Relaxed structures from a DFT study of these cases:
- a Si dangling bond (backed by three C) with added H near the interface of SiO2 on 4H-SiC(1-100)
- a Si dangling bond (backed by three C) near the interface of SiO2 on 4H-SiC(1-100)

They can include metastable forms and reference structures, such as a clean host or a free molecule. Learned potentials proposed many of the starting structures, and made any amorphous part.

A periodic cell (C80H4O69Si112, charge +2), relaxed in r2SCAN:
265
Lattice="12.3112 0 0 0 10.0772 0 -0.1149 0.7693 25.09" pbc="T T T"
C 7.65 7.035 0.138
C 4.629 7.204 0.143
Si 10.658 5.027 0.19
Si 7.551 5.121 0.159
Si 4.517 5.288 0.163
C 1.624 7.225 0.246
H 3.074 10.063 0.175
Si 1.493 5.338 0.292
Si 6.089 2.683 1.13
Si 12.296 2.706 1.122
Si 3.037 2.819 1.119
C 9.104 4.529 1.094
C 6.042 4.566 1.062
C 12.256 4.625 1.105
Si 9.116 7.744 1.119
Si 3.127 7.806 1.146
Si 6.131 7.794 1.08
C 9.222 9.632 1.14
C 6.185 9.664 1.149
Si 9.162 2.691 1.209
C 3.03 4.707 1.183
Si 0.171 7.904 1.15
C -0.002 9.74 1.206
C 3.078 9.673 1.203
Si 4.615 0.235 2.026
C 4.554 2.121 2.009
C 10.743 2.109 2.041
C 1.531 2.159 2.023
Si 7.681 0.189 2.076
Si 10.75 0.207 2.073
Si 1.543 0.276 2.053
C 7.632 2.079 2.063
Si 6.1 5.226 2.869
Si 9.172 5.219 2.872
Si 12.265 5.25 2.891
Si 3.045 5.282 2.94
C 6.144 7.128 2.855
C 9.208 7.118 2.872
C 3.072 7.171 2.923
C 12.278 7.155 2.86
Si 4.574 2.733 3.797
Si 7.653 2.718 3.818
Si 10.743 2.729 3.809
Si 1.511 2.752 3.808
C 1.493 4.643 3.814
C 4.58 4.622 3.806
C 7.644 4.608 3.783
C 10.725 4.622 3.781
Si 1.52 7.788 3.805
Si 4.608 7.779 3.8
Si 7.665 7.752 3.796
Si 10.745 7.768 3.786
C 7.682 9.635 3.834
C 10.743 9.649 3.83
C 1.517 9.675 3.817
C 4.61 9.665 3.806
Si 3.057 0.216 4.702
Si 6.135 0.209 4.707
Si 9.212 0.204 4.723
Si 12.286 0.215 4.712
C 3.042 2.112 4.694
C 6.117 2.1 4.689
C 9.206 2.101 4.704
C 12.281 2.112 4.695
Si 4.587 5.249 5.581
Si 7.66 5.241 5.57
Si 10.733 5.249 5.568
Si 1.497 5.256 5.596
C 4.602 7.145 5.577
C 7.675 7.133 5.569
C 10.746 7.14 5.565
C 1.507 7.15 5.585
Si 3.04 2.73 6.466
Si 6.126 2.724 6.457
Si 9.211 2.725 6.481
Si 12.274 2.73 6.473
C 3.044 4.621 6.485
C 6.122 4.612 6.46
C 9.206 4.614 6.468
C 12.262 4.62 6.482
Si 3.056 7.767 6.478
Si 6.139 7.766 6.47
Si 9.212 7.764 6.474
Si 12.274 7.767 6.484
C -0.03 9.654 6.485
C 3.052 9.654 6.478
C 6.14 9.652 6.477
C 9.218 9.651 6.493
C 4.588 2.099 7.327
C 1.494 2.1 7.353
C 7.668 2.099 7.351
C 10.75 2.106 7.39
Si 1.505 10.283 7.373
Si 4.592 10.281 7.356
Si 7.677 10.283 7.371
Si 10.752 10.285 7.393
Si 6.123 5.245 8.23
C 6.15 7.135 8.239
Si 3.049 5.244 8.275
Si 9.208 5.248 8.251
Si 12.26 5.246 8.269
C 3.059 7.137 8.264
C 9.213 7.139 8.253
C 12.271 7.137 8.271
Si 1.485 2.715 9.123
Si 4.59 2.725 9.08
Si 7.665 2.726 9.12
C 1.484 4.604 9.146
C 7.658 4.612 9.1
Si 4.622 7.751 9.142
C 4.601 9.634 9.123
C 7.685 9.652 9.145
Si 10.755 2.728 9.178
C 4.607 4.613 9.164
C 10.725 4.617 9.207
Si 1.508 7.759 9.152
Si 7.679 7.766 9.151
Si 10.73 7.763 9.179
C 1.502 9.645 9.152
C 10.758 9.651 9.173
C 3.05 2.063 9.918
C 6.112 2.088 9.963
C 9.198 2.092 10.025
Si 3.059 10.243 10.013
Si 6.132 10.28 10.003
C -0.016 2.107 10.11
Si -0.023 10.278 10.091
Si 9.221 10.284 10.054
Si 7.644 5.257 10.846
Si 1.48 5.248 10.919
C 1.513 7.137 10.93
C 4.668 7.133 10.93
C 7.682 7.149 10.936
Si 4.641 5.24 10.983
Si 10.723 5.268 11.013
C 10.709 7.155 10.987
Si 3.035 2.718 11.617
Si 6.056 2.698 11.711
C 3.031 4.602 11.748
Si 9.226 2.692 11.789
C 9.108 4.569 11.796
Si 3.105 7.71 11.778
Si -0.035 7.763 11.821
Si 6.178 7.814 11.846
C 3.076 9.583 11.792
C 6.142 9.693 11.772
C 9.225 9.701 11.843
Si -0.018 2.762 11.922
C -0.051 4.65 11.932
C 6.207 4.565 11.865
Si 9.176 7.823 11.886
C -0.02 9.627 11.887
C 4.513 2.104 12.6
C 1.616 2.05 12.665
C 7.597 2.125 12.657
C 10.732 2.081 12.732
Si 1.565 10.219 12.706
Si 4.59 10.289 12.666
Si 7.658 10.326 12.698
Si 10.766 10.283 12.815
O 8.704 4.943 13.158
O 3.281 6.937 13.227
O 12.215 7.094 13.316
Si 7.144 4.479 13.538
Si 2.986 5.349 13.464
O 6.395 7.495 13.47
O 8.976 7.558 13.513
Si 0.067 5.498 13.636
H 10.668 2.485 13.753
O 7.344 2.849 13.874
O 2.114 2.524 13.953
Si 3.759 2.784 14.148
H 4.625 9.829 14.068
O 1.557 5.253 14.196
O 1.736 9.706 14.226
O 7.618 9.716 14.206
O 4 4.411 14.33
Si 7.666 8.085 14.367
O 10.82 9.799 14.373
O 11.374 5.035 14.807
O 6.636 5.114 14.89
O 4.195 2.067 15.496
O 2.817 7.723 15.726
Si 1.774 8.972 15.671
O 0.252 8.471 15.937
Si 11.209 9.369 15.902
O 7.67 7.809 15.958
Si 11.329 4.638 16.384
Si 6.101 5.136 16.424
O 11.014 3.053 16.501
O 5.068 6.382 16.501
O 9.99 8.626 16.623
O 11.563 0.58 16.785
O 2.28 10.069 16.761
Si 4.189 2.806 16.945
Si 3.971 7.498 16.859
O 5.482 3.749 16.974
O 2.945 3.827 17.105
O 0.45 4.905 17.128
O 10.114 5.411 17.092
O 4.616 8.99 17.143
O 7.419 5.239 17.297
Si 8.547 8.309 17.28
Si 11.701 1.981 17.506
O 0.924 2.41 17.779
Si 3.571 10.114 17.757
Si 1.526 3.915 17.856
O 4.163 1.537 17.953
Si 8.804 5.484 18.04
O 7.883 9.605 18.038
O 3.174 7.08 18.215
O 8.697 7.094 18.375
O 11.014 1.992 18.964
O 8.899 4.308 19.174
O 3.145 9.555 19.221
O 1.798 4.361 19.384
Si 3.285 7.969 19.57
Si 8.008 10.141 19.595
O 7.893 1.726 19.828
O 9.509 9.653 19.959
O 4.777 7.695 20.119
Si 8.566 3.188 20.337
O 11.692 8.112 20.426
O 2.074 7.559 20.537
O 6.937 9.265 20.499
Si 11.286 2.094 20.562
Si 1.197 4.31 20.881
O 0.209 3.037 20.995
Si 6.058 7.988 21.044
Si 10.713 9.305 20.958
O 9.915 2.746 21.125
O 0.373 5.693 21.141
Si 0.604 7.297 21.141
O 6.894 6.6 21.209
O 11.554 10.681 21.151
O 7.766 4.108 21.451
O 2.436 4.116 21.948
Si 7.74 5.579 22.148
O 9.165 6.378 22.394
O 9.997 8.859 22.351
O 5.445 8.249 22.511
O 0.591 7.885 22.653
O 2.952 8.982 23.08
Si 9.294 7.758 23.256
Si 2.747 4.515 23.477
Si 1.441 8.823 23.64
Si 4.485 8.921 23.581
O 4.095 5.432 23.747
O 7.227 5.411 23.7
O 0.824 10.346 23.693
O 5.007 10.472 23.703
O 7.671 0.889 23.837
O 10.538 0.909 23.903
O 1.475 5.453 23.894
O 7.8 8.209 23.866
H 10.649 5.094 23.985
Si 6.192 1.113 24.527
Si 12.033 1.091 24.55
Si 9.092 1.217 24.569
O 2.866 3.283 24.572
O -0.064 2.715 24.737
O 5.963 2.717 24.742
O 9.06 2.831 24.799
C 10.199 7.63 24.937
O 11.342 8.411 24.957

A periodic cell (C80H4O69Si112, charge +1, net moment 1 μB), relaxed in r2SCAN:
265
Lattice="12.3112 0 0 0 10.0772 0 -0.1149 0.7693 25.09" pbc="T T T"
C 4.624 7.195 0.15
Si 7.627 5.153 0.171
Si 4.535 5.279 0.165
C 7.792 7.062 0.174
C 1.496 7.188 0.235
H 3.046 10.037 0.17
Si 10.751 5.129 0.337
Si 1.488 5.296 0.306
C 10.746 7.026 0.348
C 6.083 4.581 1.05
Si 6.103 2.695 1.135
Si 3.035 2.789 1.116
C 9.159 4.543 1.126
Si 3.065 7.772 1.132
Si 6.166 7.786 1.069
Si 9.19 2.697 1.225
Si 12.303 2.656 1.155
C -0.004 4.545 1.17
C 3.043 4.683 1.182
Si 9.22 7.786 1.216
Si 12.295 7.778 1.188
C 3.053 9.638 1.194
C 12.241 9.649 1.189
C 6.181 9.661 1.156
C 9.204 9.663 1.175
Si 1.508 0.204 2.041
Si 4.599 0.212 2.023
C 1.536 2.096 2.029
C 4.559 2.108 2.003
Si 7.671 0.2 2.093
Si 10.734 0.198 2.099
C 7.641 2.092 2.068
C 10.751 2.09 2.071
Si 6.117 5.222 2.874
Si 9.186 5.216 2.913
Si 12.287 5.208 2.946
Si 3.052 5.257 2.945
C 3.061 7.146 2.917
C 6.159 7.123 2.854
C 9.214 7.115 2.942
C 12.288 7.109 2.938
Si 1.519 2.715 3.816
Si 4.577 2.717 3.798
Si 7.658 2.713 3.831
Si 10.747 2.711 3.836
C 1.517 4.605 3.839
C 4.592 4.608 3.804
C 7.651 4.602 3.8
C 10.733 4.6 3.815
Si 7.667 7.747 3.821
Si 10.756 7.744 3.844
Si 1.52 7.757 3.827
Si 4.606 7.762 3.789
C 1.507 9.644 3.819
C 4.603 9.649 3.803
C 7.676 9.632 3.846
C 10.742 9.63 3.853
Si 3.053 0.193 4.702
Si 6.129 0.196 4.713
Si 9.21 0.192 4.74
Si 12.287 0.194 4.727
C 3.05 2.089 4.7
C 6.118 2.089 4.692
C 9.206 2.088 4.718
C 12.288 2.091 4.711
Si 1.509 5.234 5.617
Si 4.593 5.234 5.585
Si 7.663 5.233 5.589
Si 10.74 5.232 5.599
C 1.514 7.129 5.606
C 4.603 7.131 5.572
C 7.673 7.125 5.591
C 10.749 7.123 5.61
Si 3.046 2.713 6.475
Si 6.127 2.712 6.464
Si 9.212 2.713 6.496
Si 12.279 2.715 6.488
C 3.056 4.604 6.495
C 6.124 4.6 6.467
C 9.207 4.603 6.484
C 12.271 4.604 6.499
Si -0.027 7.751 6.508
Si 3.061 7.75 6.486
Si 6.136 7.754 6.479
Si 9.211 7.752 6.498
C -0.027 9.638 6.499
C 3.051 9.639 6.479
C 6.135 9.64 6.482
C 9.216 9.639 6.506
C 4.591 2.086 7.332
C 1.5 2.087 7.362
C 7.667 2.088 7.358
C 10.753 2.095 7.4
Si 1.51 10.27 7.381
Si 4.591 10.268 7.361
Si 7.674 10.272 7.379
Si 10.754 10.274 7.403
Si 6.124 5.232 8.239
C 6.147 7.124 8.246
Si 3.056 5.23 8.286
Si 9.21 5.236 8.268
Si 12.264 5.234 8.287
C -0.036 7.126 8.29
C 3.064 7.125 8.271
C 9.213 7.129 8.271
Si 1.489 2.705 9.134
Si 4.594 2.712 9.088
Si 7.665 2.715 9.129
C 7.658 4.602 9.104
Si 4.623 7.739 9.149
C 4.599 9.623 9.127
C 7.682 9.641 9.15
Si 10.755 2.721 9.192
C 1.492 4.595 9.154
C 4.61 4.601 9.171
C 10.729 4.611 9.216
Si 1.515 7.75 9.161
Si 7.677 7.756 9.159
Si 10.733 7.755 9.192
C 1.504 9.637 9.159
C 10.759 9.644 9.181
C 3.054 2.054 9.922
C 6.112 2.077 9.967
C 9.198 2.086 10.029
Si 3.062 10.234 10.018
Si 6.131 10.27 10.004
C -0.013 2.104 10.115
Si -0.021 10.277 10.094
Si 9.219 10.279 10.056
Si 1.485 5.242 10.926
Si 7.648 5.244 10.853
C 1.52 7.132 10.937
C 4.666 7.121 10.934
C 7.682 7.14 10.941
Si 4.647 5.227 10.989
Si 10.722 5.264 11.026
C 10.713 7.155 10.999
Si 3.037 2.707 11.622
Si 6.065 2.684 11.72
Si 9.215 2.691 11.8
C 3.035 4.594 11.753
C 9.12 4.567 11.787
Si 3.111 7.703 11.785
Si -0.029 7.769 11.819
Si 6.175 7.807 11.84
C 3.076 9.575 11.8
C 6.14 9.682 11.771
C 9.223 9.699 11.845
Si -0.014 2.761 11.935
C 6.209 4.556 11.866
C -0.044 4.654 11.935
Si 9.177 7.821 11.885
C -0.018 9.631 11.889
C 4.517 2.095 12.6
C 7.604 2.12 12.646
C 1.614 2.052 12.661
C 10.735 2.09 12.727
Si 1.568 10.223 12.702
Si 4.592 10.281 12.665
Si 7.652 10.329 12.688
Si 10.763 10.293 12.804
O 8.701 4.946 13.157
O 3.283 6.932 13.238
O 12.24 7.11 13.32
Si 7.153 4.459 13.534
Si 2.99 5.341 13.464
O 6.383 7.492 13.466
O 8.974 7.561 13.514
Si 0.079 5.512 13.627
H 10.666 2.483 13.751
O 7.32 2.84 13.888
O 2.123 2.523 13.959
Si 3.767 2.778 14.139
H 4.627 9.823 14.068
O 1.562 5.249 14.203
O 1.723 9.711 14.228
O 7.61 9.716 14.2
O 4.007 4.406 14.332
Si 7.655 8.085 14.347
O 10.82 9.824 14.372
O 11.373 5.091 14.804
O 6.646 5.124 14.877
O 4.207 2.075 15.498
Si 1.756 8.993 15.675
O 2.789 7.735 15.751
O 7.646 7.801 15.938
Si 11.184 9.406 15.902
O 0.231 8.512 15.966
Si 11.329 4.684 16.371
Si 6.106 5.161 16.401
O 11.015 3.097 16.455
O 5.071 6.409 16.47
O 9.949 8.671 16.607
O 11.515 0.614 16.805
Si 3.981 7.524 16.845
O 2.274 10.097 16.758
Si 4.196 2.836 16.931
O 5.487 3.78 16.972
O 2.953 3.86 17.087
O 0.448 4.935 17.13
O 10.122 5.459 17.095
O 4.617 9.024 17.11
Si 8.501 8.345 17.246
O 7.419 5.269 17.286
Si 11.695 2.036 17.471
O 0.933 2.428 17.719
Si 3.579 10.149 17.733
Si 1.53 3.932 17.831
O 4.164 1.571 17.948
Si 8.8 5.535 18.025
O 7.766 9.635 17.957
O 3.243 7.099 18.231
O 8.674 7.145 18.358
O 11.025 2.147 18.932
O 8.902 4.368 19.166
O 3.171 9.593 19.204
O 1.806 4.347 19.368
Si 8.017 10.204 19.488
Si 3.326 8.015 19.567
O 9.593 9.79 19.608
O 7.891 1.784 19.776
O 4.811 7.779 20.156
Si 8.564 3.239 20.314
O 11.695 8.154 20.343
Si 11.282 2.162 20.531
O 2.088 7.604 20.499
O 7.021 9.314 20.471
Si 10.679 9.378 20.724
Si 1.204 4.341 20.865
O 0.203 3.081 21.016
O 11.542 10.718 21.042
O 9.904 2.782 21.11
O 0.384 5.735 21.073
Si 0.607 7.341 21.074
Si 6.114 8.068 21.057
O 6.939 6.674 21.23
O 7.775 4.163 21.436
O 2.44 4.146 21.935
O 9.683 8.979 21.934
Si 7.792 5.632 22.143
O 9.238 6.415 22.345
O 5.517 8.34 22.535
O 0.594 7.904 22.585
Si 9.371 7.883 23.033
O 2.944 8.952 23.109
Si 2.747 4.509 23.477
Si 1.412 8.796 23.635
Si 4.485 8.93 23.602
O 4.098 5.422 23.748
O 7.308 5.466 23.7
O 0.782 10.312 23.686
O 4.966 10.498 23.737
O 7.652 0.898 23.855
O 10.502 0.873 23.886
O 1.464 5.427 23.899
O 8.013 8.251 23.911
H 10.698 5.489 24.015
O 10.617 8.144 24.06
Si 6.175 1.123 24.546
Si 11.992 1.048 24.555
Si 9.077 1.214 24.589
O 2.863 3.267 24.562
O 5.967 2.731 24.745
O -0.089 2.666 24.763
O 9.084 2.833 24.811

A periodic cell (C80H4O69Si112), relaxed in r2SCAN:
265
Lattice="12.3112 0 0 0 10.0772 0 -0.1149 0.7693 25.09" pbc="T T T"
Si 10.645 5.037 0.179
Si 7.558 5.144 0.184
Si 4.519 5.295 0.175
C 7.638 7.049 0.185
C 4.62 7.207 0.153
H 3.074 10.06 0.18
Si 1.49 5.347 0.3
C 1.644 7.229 0.259
Si 6.09 2.685 1.134
Si 12.291 2.707 1.124
Si 3.035 2.818 1.126
C 9.102 4.522 1.1
C 6.041 4.566 1.065
C 12.251 4.625 1.101
Si 9.134 7.714 1.099
Si 3.135 7.801 1.148
Si 6.138 7.778 1.062
Si 0.163 7.891 1.128
Si 9.164 2.691 1.215
C 3.027 4.703 1.183
C 9.22 9.626 1.15
C -0.006 9.729 1.212
C 3.076 9.672 1.209
C 6.181 9.659 1.153
Si 4.617 0.23 2.027
C 4.553 2.119 2.009
C 10.743 2.103 2.044
C 1.528 2.156 2.023
Si 7.684 0.179 2.076
Si 10.747 0.199 2.075
Si 1.54 0.269 2.053
C 7.63 2.074 2.063
Si 6.1 5.225 2.874
Si 9.175 5.22 2.876
Si 12.261 5.248 2.889
Si 3.044 5.279 2.942
C 6.141 7.126 2.856
C 9.208 7.116 2.882
C 3.072 7.167 2.927
C 12.277 7.151 2.854
Si 1.509 2.75 3.808
Si 4.573 2.73 3.798
Si 7.653 2.715 3.817
Si 10.743 2.725 3.81
C 1.491 4.639 3.814
C 4.578 4.618 3.807
C 7.644 4.604 3.783
C 10.725 4.616 3.783
Si 7.671 7.743 3.786
Si 1.518 7.782 3.797
Si 4.611 7.772 3.796
Si 10.743 7.758 3.78
C 7.678 9.631 3.836
C 10.742 9.643 3.833
C 1.514 9.671 3.817
C 4.606 9.661 3.807
Si 3.056 0.21 4.699
Si 6.135 0.202 4.703
Si 9.211 0.198 4.72
Si 12.285 0.209 4.709
C 3.04 2.108 4.692
C 6.116 2.096 4.687
C 9.205 2.096 4.703
C 12.28 2.107 4.696
Si 4.585 5.245 5.581
Si 7.659 5.237 5.569
Si 10.733 5.244 5.569
Si 1.494 5.252 5.595
C 1.504 7.147 5.582
C 4.6 7.141 5.577
C 7.672 7.13 5.569
C 10.746 7.136 5.566
Si 3.038 2.726 6.465
Si 6.125 2.719 6.455
Si 9.209 2.721 6.48
Si 12.272 2.727 6.473
C 3.042 4.617 6.483
C 6.12 4.607 6.457
C 9.204 4.611 6.466
C 12.261 4.617 6.481
Si 3.055 7.762 6.473
Si 6.139 7.759 6.466
Si 9.21 7.758 6.469
Si 12.273 7.763 6.48
C 6.136 9.647 6.476
C 9.215 9.647 6.492
C 3.048 9.65 6.476
C 12.279 9.65 6.485
C 4.586 2.095 7.321
C 7.665 2.095 7.348
C 1.492 2.097 7.351
C 10.748 2.104 7.389
Si 1.504 10.279 7.368
Si 4.591 10.275 7.35
Si 7.675 10.277 7.366
Si 10.75 10.282 7.388
Si 6.121 5.238 8.227
C 6.146 7.13 8.237
Si 3.047 5.238 8.273
Si 9.207 5.241 8.251
Si 12.256 5.241 8.269
C 3.056 7.133 8.261
C 9.211 7.135 8.252
C 12.269 7.135 8.27
Si 1.483 2.711 9.123
Si 4.59 2.718 9.076
Si 7.663 2.72 9.119
C 1.483 4.602 9.143
C 7.655 4.608 9.092
Si 4.621 7.745 9.135
Si 1.507 7.756 9.146
Si 7.677 7.76 9.146
C 1.498 9.643 9.149
C 4.596 9.629 9.118
C 7.681 9.646 9.141
Si 10.748 2.726 9.181
C 4.604 4.608 9.159
C 10.724 4.618 9.203
Si 10.728 7.761 9.175
C 10.754 9.65 9.17
C 3.049 2.06 9.91
C 6.107 2.082 9.957
C 9.194 2.091 10.021
Si 3.058 10.239 10.004
Si 6.128 10.274 9.993
Si 9.216 10.285 10.046
C -0.019 2.108 10.106
Si -0.026 10.28 10.083
Si 7.645 5.245 10.842
Si 1.478 5.244 10.915
C 1.512 7.135 10.928
C 4.664 7.124 10.925
C 7.68 7.143 10.935
Si 4.644 5.231 10.976
Si 10.715 5.267 11.015
C 10.708 7.16 10.987
Si 3.033 2.708 11.61
Si 6.064 2.686 11.713
C 3.03 4.596 11.741
Si 9.207 2.694 11.796
C 9.118 4.571 11.775
Si 3.107 7.706 11.769
Si -0.036 7.767 11.812
Si 6.175 7.81 11.836
C 3.072 9.577 11.788
C 6.137 9.684 11.763
C 9.218 9.702 11.838
Si -0.02 2.76 11.926
C 6.203 4.56 11.856
C -0.051 4.654 11.927
Si 9.174 7.825 11.877
C -0.022 9.631 11.883
C 1.607 2.056 12.646
C 4.511 2.098 12.591
C 7.6 2.125 12.631
C 10.731 2.091 12.72
Si 1.567 10.228 12.687
Si 4.589 10.284 12.651
Si 7.647 10.337 12.676
Si 10.759 10.293 12.796
O 8.693 4.956 13.147
O 3.279 6.932 13.223
O 12.219 7.099 13.313
Si 2.985 5.341 13.45
Si 7.149 4.46 13.525
O 6.39 7.506 13.469
O 8.976 7.572 13.513
Si 0.071 5.502 13.62
H 10.665 2.486 13.745
O 2.116 2.53 13.948
O 7.304 2.846 13.885
Si 3.76 2.778 14.129
H 4.623 9.824 14.054
O 1.558 5.257 14.194
O 1.73 9.726 14.219
O 7.611 9.731 14.194
O 3.998 4.407 14.327
Si 7.663 8.102 14.351
O 10.816 9.807 14.364
O 11.385 5.051 14.811
O 6.64 5.127 14.872
O 4.189 2.07 15.491
O 2.82 7.74 15.716
Si 1.775 8.989 15.655
O 0.255 8.486 15.937
Si 11.21 9.385 15.885
O 7.675 7.835 15.952
Si 11.336 4.654 16.382
Si 6.107 5.145 16.396
O 11.016 3.071 16.512
O 5.075 6.395 16.491
O 9.998 8.648 16.632
O 11.57 0.598 16.768
Si 3.979 7.512 16.841
O 2.283 10.079 16.757
Si 4.191 2.818 16.928
O 5.482 3.764 16.963
O 2.948 3.837 17.105
O 0.453 4.917 17.138
O 10.121 5.426 17.098
O 4.624 9.004 17.128
O 7.422 5.246 17.281
Si 8.548 8.326 17.273
Si 11.704 1.991 17.504
Si 3.579 10.127 17.744
O 0.926 2.421 17.783
O 4.168 1.55 17.945
Si 1.532 3.925 17.859
Si 8.801 5.495 18.032
O 7.891 9.619 18.049
O 3.185 7.093 18.199
O 8.692 7.106 18.365
O 11.019 1.984 18.963
O 8.891 4.317 19.167
O 3.162 9.565 19.21
O 1.814 4.365 19.387
Si 3.3 7.977 19.558
Si 8.011 10.147 19.611
O 7.898 1.737 19.84
O 9.508 9.657 19.981
O 4.792 7.698 20.1
Si 8.567 3.207 20.345
O 11.703 8.127 20.424
O 2.082 7.562 20.511
O 6.931 9.275 20.504
Si 11.29 2.098 20.561
Si 1.206 4.319 20.884
O 0.217 3.043 20.979
Si 10.714 9.304 20.983
O 9.925 2.767 21.116
O 0.38 5.703 21.124
Si 0.616 7.308 21.137
Si 6.057 7.993 21.057
O 6.894 6.607 21.215
O 11.552 10.689 21.155
O 7.775 4.129 21.457
O 2.437 4.125 21.954
Si 7.75 5.601 22.172
O 9.172 6.397 22.398
O 10.012 8.849 22.368
O 5.413 8.246 22.504
O 0.62 7.888 22.64
O 2.947 8.998 23.087
Si 9.299 7.765 23.304
Si 2.746 4.525 23.491
Si 4.476 8.918 23.601
O 7.234 5.427 23.715
Si 1.439 8.82 23.665
O 0.818 10.344 23.694
O 5.016 10.468 23.701
O 7.671 0.896 23.841
O 4.097 5.436 23.751
O 10.534 0.9 23.908
O 1.473 5.462 23.895
O 7.798 8.218 23.867
H 10.648 5.069 23.995
Si 6.194 1.108 24.54
Si 12.028 1.079 24.564
Si 9.092 1.208 24.589
O 2.863 3.285 24.573
O -0.067 2.705 24.74
O 5.96 2.715 24.743
O 9.064 2.825 24.804
O 11.421 8.333 24.909
C 10.193 7.639 24.965
